Relaxed structures: I4/mmm Ba3In2O6(001) on F-43m Li2AgSb(100)

5 cells of Ba3In2O6(001) on 4 of Li2AgSb(100), with [120] along [01-1]; the film is strained by −0.7% and −0.7% in the plane and +0.6% along its normal. The learned potential PET-MAD placed the film on the substrate, for up to three pairs of terminations. DFT then relaxed up to 6 Å on each side of the interface, with the rest of the substrate held and the rest of the film rigid, and the same atoms of each slab alone.

The interface (28 Ag, 45 Ba, 30 In, 56 Li, 90 O and 28 Sb atoms), relaxed in r2SCAN+rVV10:
277
Lattice="0 9.3098 0 -9.3098 0 0 0 0 69.12" pbc="T T F"
Li -2.327 2.336 7.213
Li -6.982 6.991 7.213
Ag -4.658 0.013 7.752
Ag -0.003 4.668 7.752
Sb -9.264 2.131 8.511
Sb -4.701 2.546 8.516
Sb -4.609 6.786 8.511
Sb -0.046 7.2 8.516
Li -6.772 4.491 8.748
Li -2.117 9.146 8.748
Li -7.197 0.167 8.755
Li -2.543 4.822 8.755
Ag -2.326 2.329 10.171
Ag -6.981 6.984 10.171
Li -4.652 0.007 10.321
Li -9.307 4.662 10.321
Li -0.001 0.008 10.427
Ag -6.984 2.331 10.374
Li -4.656 4.663 10.427
Ag -2.329 6.985 10.374
Sb -2.335 0.025 11.945
Li -4.611 2.313 11.918
Li -0.036 2.348 11.918
Sb -2.322 4.635 11.943
Sb -6.99 4.68 11.945
Li -9.266 6.968 11.918
Li -4.691 7.003 11.918
Sb -6.977 9.29 11.943
Ag -4.655 0 13.558
Ag 0 0 13.558
Li -6.982 2.327 13.558
Li -2.327 2.327 13.558
Ag -4.655 4.655 13.558
Ag 0 4.655 13.558
Li -6.982 6.982 13.558
Li -2.327 6.982 13.558
Li -6.982 0 15.203
Li -2.327 0 15.203
Sb -4.655 2.327 15.203
Sb 0 2.327 15.203
Li -6.982 4.655 15.203
Li -2.327 4.655 15.203
Sb -4.655 6.982 15.203
Sb 0 6.982 15.203
Li -4.655 0 16.849
Li 0 0 16.849
Ag -6.982 2.327 16.849
Ag -2.327 2.327 16.849
Li -4.655 4.655 16.849
Li 0 4.655 16.849
Ag -6.982 6.982 16.849
Ag -2.327 6.982 16.849
Sb -6.982 0 18.495
Sb -2.327 0 18.495
Li -4.655 2.327 18.495
Li 0 2.327 18.495
Sb -6.982 4.655 18.495
Sb -2.327 4.655 18.495
Li -4.655 6.982 18.495
Li 0 6.982 18.495
Ag -4.655 0 20.141
Ag 0 0 20.141
Li -6.982 2.327 20.141
Li -2.327 2.327 20.141
Ag -4.655 4.655 20.141
Ag 0 4.655 20.141
Li -6.982 6.982 20.141
Li -2.327 6.982 20.141
Li -6.982 0 21.787
Li -2.327 0 21.787
Sb -4.655 2.327 21.787
Sb 0 2.327 21.787
Li -6.982 4.655 21.787
Li -2.327 4.655 21.787
Sb -4.655 6.982 21.787
Sb 0 6.982 21.787
Li -4.655 0 23.432
Li 0 0 23.432
Ag -6.982 2.327 23.432
Ag -2.327 2.327 23.432
Li -4.655 4.655 23.432
Li 0 4.655 23.432
Ag -6.982 6.982 23.432
Ag -2.327 6.982 23.432
Sb -2.294 4.692 25.042
Sb -2.353 9.29 25.045
Li -9.306 2.059 25.098
Sb -6.987 4.667 25.087
Sb -6.961 9.298 25.069
Li -4.714 2.588 25.16
Li -0.013 6.627 25.22
Li -4.598 7.287 25.194
Li -2.311 2.387 26.464
Li -7.066 2.313 26.647
Ag -0.066 8.86 26.644
Ag -4.524 5.066 26.704
Li -6.952 7.011 26.737
Ag -4.565 0.413 26.822
Ag -0.075 4.188 26.83
Li -2.307 6.993 26.928
Li -6.938 4.751 28.021
Li -7.036 9.283 28.058
Sb -9.229 1.738 28.373
Sb -4.949 2.847 28.378
Sb -0.044 6.524 28.446
Sb -4.561 7.405 28.468
Ag -2.513 1.96 28.872
Ag -6.965 6.984 29.588
Li -3.303 5.09 29.773
Li -1.382 8.696 29.798
Li -9.026 3.798 29.934
Li -4.924 0.751 29.951
O -3.231 5.015 31.608
O -1.407 8.812 31.625
O -5.17 0.983 31.691
O -8.799 3.559 31.683
O -6.982 6.931 31.822
Ba -7.918 0.407 31.986
Ba -6.041 4.152 31.992
Ba -2.309 2.279 32.08
Ba -0.409 6.116 32.052
Ba -4.225 7.751 32.061
In -5.122 1.281 33.75
In -8.827 3.27 33.747
In -3.233 5.048 33.712
In -1.407 8.807 33.724
In -6.975 6.933 33.891
O -0.445 1.381 33.96
O -6.976 2.276 33.967
O -4.193 3.167 33.967
O -5.094 5.956 34.093
O -2.321 6.925 34.051
O -8.856 7.902 34.108
O -3.233 0.425 34.159
O -1.407 4.121 34.158
O -7.899 5.087 34.275
O -6.047 8.773 34.283
Ba -7.92 0.43 35.97
Ba -2.32 2.274 35.974
Ba -6.029 4.119 35.969
Ba -0.478 6.006 35.986
Ba -4.162 7.85 35.988
O -3.25 0.412 37.757
O -0.458 1.343 37.756
O -6.974 2.274 37.757
O -4.182 3.205 37.756
O -1.388 4.136 37.757
O -7.906 5.067 37.756
O -5.112 5.997 37.757
O -2.32 6.929 37.756
O -8.836 7.859 37.757
O -6.044 8.791 37.756
In -5.112 1.342 38.163
In -8.836 3.204 38.163
In -3.25 5.066 38.163
In -6.974 6.928 38.163
In -1.388 8.79 38.163
Ba -7.905 0.412 39.914
Ba -2.32 2.274 39.914
Ba -6.043 4.136 39.914
Ba -0.458 5.998 39.914
Ba -4.181 7.86 39.914
O -5.111 1.342 40.251
O -8.835 3.204 40.251
O -3.249 5.066 40.251
O -6.973 6.928 40.251
O -1.387 8.79 40.251
O -7.905 0.41 42.474
O -2.319 2.272 42.474
O -6.043 4.134 42.474
O -0.457 5.996 42.474
O -4.181 7.858 42.474
Ba -5.113 1.342 42.81
Ba -8.837 3.204 42.81
Ba -3.251 5.066 42.81
Ba -6.975 6.928 42.81
Ba -1.389 8.79 42.81
In -7.905 0.411 44.562
In -2.319 2.273 44.562
In -6.043 4.135 44.562
In -0.457 5.997 44.562
In -4.181 7.859 44.562
O -3.251 0.411 44.968
O -0.457 1.343 44.968
O -6.975 2.273 44.968
O -4.181 3.205 44.968
O -1.389 4.135 44.968
O -7.905 5.067 44.968
O -5.113 5.997 44.968
O -2.319 6.929 44.968
O -8.837 7.859 44.968
O -6.043 8.791 44.968
Ba -5.112 1.343 46.782
Ba -8.836 3.205 46.782
Ba -3.25 5.067 46.782
Ba -6.974 6.929 46.782
Ba -1.388 8.791 46.782
O -3.251 0.412 48.596
O -0.457 1.343 48.597
O -6.975 2.274 48.596
O -4.181 3.204 48.597
O -1.389 4.136 48.596
O -7.905 5.066 48.597
O -5.113 5.998 48.596
O -2.319 6.928 48.597
O -8.837 7.86 48.596
O -6.043 8.79 48.597
In -7.905 0.411 49.003
In -2.319 2.273 49.003
In -6.043 4.135 49.003
In -0.457 5.997 49.003
In -4.181 7.859 49.003
Ba -5.112 1.343 50.755
Ba -8.836 3.205 50.755
Ba -3.251 5.067 50.755
Ba -6.974 6.929 50.755
Ba -1.389 8.791 50.755
O -7.904 0.411 51.091
O -2.318 2.273 51.091
O -6.042 4.135 51.091
O -0.456 5.997 51.091
O -4.18 7.859 51.091
O -5.112 1.341 53.315
O -8.836 3.203 53.315
O -3.25 5.065 53.315
O -6.974 6.927 53.315
O -1.388 8.789 53.315
Ba -7.906 0.412 53.651
Ba -2.32 2.273 53.651
Ba -6.044 4.136 53.651
Ba -0.458 5.997 53.651
Ba -4.182 7.859 53.651
In -5.112 1.342 55.403
In -8.836 3.204 55.403
In -3.25 5.066 55.403
In -6.974 6.928 55.403
In -1.388 8.79 55.403
O -3.25 0.412 55.808
O -0.458 1.342 55.808
O -6.974 2.274 55.808
O -4.182 3.204 55.808
O -1.388 4.136 55.808
O -7.906 5.066 55.808
O -5.112 5.998 55.808
O -2.32 6.928 55.808
O -8.835 7.86 55.808
O -6.044 8.79 55.808
Ba -7.904 0.411 57.628
Ba -2.318 2.273 57.628
Ba -6.042 4.135 57.628
Ba -0.456 5.997 57.628
Ba -4.18 7.859 57.628
O -3.251 0.411 59.445
O -0.455 1.342 59.447
O -6.975 2.273 59.445
O -4.179 3.204 59.447
O -1.389 4.135 59.445
O -7.903 5.066 59.447
O -5.113 5.997 59.445
O -2.317 6.927 59.447
O -8.837 7.859 59.445
O -6.041 8.79 59.447
In -5.114 1.344 59.855
In -8.838 3.205 59.855
In -3.252 5.067 59.855
In -6.976 6.929 59.855
In -1.39 8.791 59.855
Ba -7.909 0.409 61.602
Ba -2.323 2.271 61.602
Ba -6.047 4.133 61.602
Ba -0.461 5.995 61.602
Ba -4.185 7.857 61.602
O -5.11 1.346 61.919
O -8.834 3.208 61.919
O -3.248 5.069 61.919
O -6.972 6.931 61.919
O -1.387 8.793 61.919

The strained slab of I4/mmm Ba3In2O6(001) alone (45 Ba, 30 In and 90 O atoms), relaxed in r2SCAN+rVV10:
165
Lattice="0 9.3098 0 -9.3098 0 0 0 0 44.8" pbc="T T F"
O -5.109 1.341 7.28
O -8.833 3.202 7.28
O -3.247 5.064 7.28
O -6.971 6.926 7.28
O -1.385 8.788 7.28
Ba -7.904 0.411 7.597
Ba -2.319 2.273 7.597
Ba -6.043 4.135 7.597
Ba -0.457 5.997 7.597
Ba -4.181 7.859 7.597
In -5.111 1.341 9.338
In -8.835 3.203 9.338
In -3.249 5.065 9.338
In -6.973 6.927 9.338
In -1.387 8.789 9.338
O -3.249 0.409 9.743
O -0.456 1.341 9.743
O -6.973 2.271 9.743
O -4.179 3.203 9.743
O -1.387 4.133 9.743
O -7.903 5.065 9.743
O -5.111 5.995 9.743
O -2.318 6.927 9.743
O -8.835 7.857 9.743
O -6.041 8.789 9.743
Ba -7.904 0.409 11.562
Ba -2.318 2.271 11.562
Ba -6.042 4.133 11.562
Ba -0.456 5.995 11.562
Ba -4.18 7.857 11.562
O -3.249 0.408 13.375
O -0.457 1.34 13.373
O -6.973 2.27 13.375
O -4.181 3.202 13.373
O -1.387 4.132 13.375
O -7.905 5.064 13.373
O -5.111 5.994 13.375
O -2.319 6.926 13.373
O -8.835 7.856 13.375
O -6.043 8.787 13.373
In -5.111 1.339 13.78
In -8.835 3.201 13.78
In -3.249 5.063 13.78
In -6.973 6.925 13.78
In -1.387 8.787 13.78
Ba -7.904 0.408 15.532
Ba -2.318 2.27 15.532
Ba -6.042 4.132 15.532
Ba -0.456 5.994 15.532
Ba -4.18 7.856 15.532
O -5.11 1.339 15.869
O -8.834 3.201 15.869
O -3.248 5.063 15.869
O -6.972 6.925 15.869
O -1.386 8.787 15.869
O -7.904 0.406 18.092
O -2.318 2.268 18.092
O -6.042 4.13 18.092
O -0.456 5.992 18.092
O -4.18 7.854 18.092
Ba -5.112 1.339 18.428
Ba -8.836 3.201 18.428
Ba -3.25 5.063 18.428
Ba -6.974 6.925 18.428
Ba -1.388 8.787 18.428
In -7.904 0.407 20.18
In -2.318 2.269 20.18
In -6.042 4.131 20.18
In -0.456 5.993 20.18
In -4.18 7.855 20.18
O -3.25 0.407 20.585
O -0.456 1.34 20.585
O -6.974 2.269 20.585
O -4.18 3.202 20.585
O -1.388 4.131 20.585
O -7.904 5.064 20.585
O -5.112 5.993 20.585
O -2.318 6.926 20.585
O -8.836 7.855 20.585
O -6.042 8.788 20.585
Ba -5.111 1.339 22.4
Ba -8.835 3.201 22.4
Ba -3.249 5.063 22.4
Ba -6.973 6.925 22.4
Ba -1.387 8.787 22.4
O -3.25 0.409 24.214
O -0.456 1.339 24.215
O -6.974 2.271 24.214
O -4.18 3.201 24.215
O -1.388 4.133 24.214
O -7.904 5.063 24.215
O -5.112 5.995 24.214
O -2.318 6.925 24.215
O -8.836 7.857 24.214
O -6.042 8.787 24.215
In -7.904 0.408 24.621
In -2.318 2.27 24.621
In -6.042 4.132 24.621
In -0.456 5.994 24.621
In -4.18 7.856 24.621
Ba -5.111 1.339 26.372
Ba -8.835 3.201 26.372
Ba -3.249 5.063 26.372
Ba -6.973 6.925 26.372
Ba -1.387 8.787 26.372
O -7.903 0.408 26.709
O -2.317 2.27 26.709
O -6.041 4.132 26.709
O -0.455 5.994 26.709
O -4.179 7.856 26.709
O -5.111 1.337 28.932
O -8.835 3.2 28.932
O -3.249 5.061 28.932
O -6.973 6.923 28.932
O -1.387 8.785 28.932
Ba -7.905 0.408 29.268
Ba -2.319 2.27 29.268
Ba -6.043 4.132 29.268
Ba -0.457 5.994 29.268
Ba -4.181 7.856 29.268
In -5.111 1.338 31.02
In -8.835 3.2 31.02
In -3.249 5.062 31.02
In -6.973 6.924 31.02
In -1.387 8.786 31.02
O -3.249 0.409 31.426
O -0.457 1.339 31.426
O -6.973 2.271 31.426
O -4.181 3.2 31.426
O -1.387 4.133 31.426
O -7.905 5.062 31.426
O -5.111 5.995 31.426
O -2.319 6.924 31.426
O -8.835 7.857 31.426
O -6.043 8.786 31.426
Ba -7.903 0.407 33.246
Ba -2.317 2.269 33.246
Ba -6.041 4.131 33.246
Ba -0.455 5.993 33.246
Ba -4.179 7.855 33.246
O -3.25 0.407 35.063
O -0.454 1.338 35.064
O -6.974 2.269 35.063
O -4.178 3.2 35.064
O -1.389 4.131 35.063
O -7.902 5.062 35.064
O -5.112 5.993 35.063
O -2.316 6.924 35.064
O -8.836 7.855 35.063
O -6.04 8.786 35.064
In -5.113 1.34 35.473
In -8.837 3.202 35.473
In -3.251 5.064 35.473
In -6.975 6.926 35.473
In -1.389 8.788 35.473
Ba -7.908 0.406 37.22
Ba -2.322 2.268 37.22
Ba -6.046 4.13 37.22
Ba -0.46 5.992 37.22
Ba -4.184 7.854 37.22
O -5.109 1.342 37.536
O -8.833 3.204 37.536
O -3.247 5.066 37.536
O -6.971 6.928 37.536
O -1.385 8.79 37.536
